Relaxed structures from a DFT study of these cases:
- solid Ga(PMe3)H3; molecular crystal, 2 formula units per primitive cell
- gaseous Ga(PMe3)H3; 2 formula units per primitive cell

They can include metastable forms, forms that only their symmetry keeps from distorting, and reference structures, such as a clean host or a free molecule. Many lattices were held, and may come from another functional.

The crystal (GaC3PH12), relaxed in rev-vdW-DF2 with the lattice free:
{"group": "P2_1/m", "cell": {"a": 5.863, "b": 9.152, "c": 7.071, "beta": 114.45}, "sites": [["C", "2e", 0.1968, 0.75, 0.9163], ["C", "4f", 0.2739, 0.0928, 0.2411], ["Ga", "2e", 0.112, 0.25, 0.6302], ["H", "2e", 0.1783, 0.75, 0.4205], ["H", "2e", 0.1907, 0.75, 0.0701], ["H", "4f", 0.1893, 0.5085, 0.2663], ["H", "4f", 0.2501, 0.1038, 0.7359], ["H", "4f", 0.2585, 0.0958, 0.0803], ["H", "4f", 0.2979, 0.6522, 0.9022], ["H", "4f", 0.4733, 0.0947, 0.3494], ["P", "2e", 0.1175, 0.25, 0.2916]]}

A free molecule (3 C, 1 Ga, 12 H and 1 P atoms), relaxed in rev-vdW-DF2:
17
pbc="F F F"
H 0.054 1.523 -1.927
H 0.779 2.248 -0.454
H -0.991 2.128 -0.598
H -1.169 -0.961 -1.936
H -1.305 -1.987 -0.468
H -2.289 -0.51 -0.607
H 1.619 -1.788 -0.23
H 2.405 -0.19 -0.224
H 1.585 -0.774 -1.711
H 1.061 0.967 2.752
H -1.612 0.784 2.534
H -0.126 -1.446 2.744
C -0.042 1.626 -0.835
C -1.311 -0.954 -0.844
C 1.547 -0.759 -0.611
P 0 0 -0.003
Ga -0.204 0.092 2.419
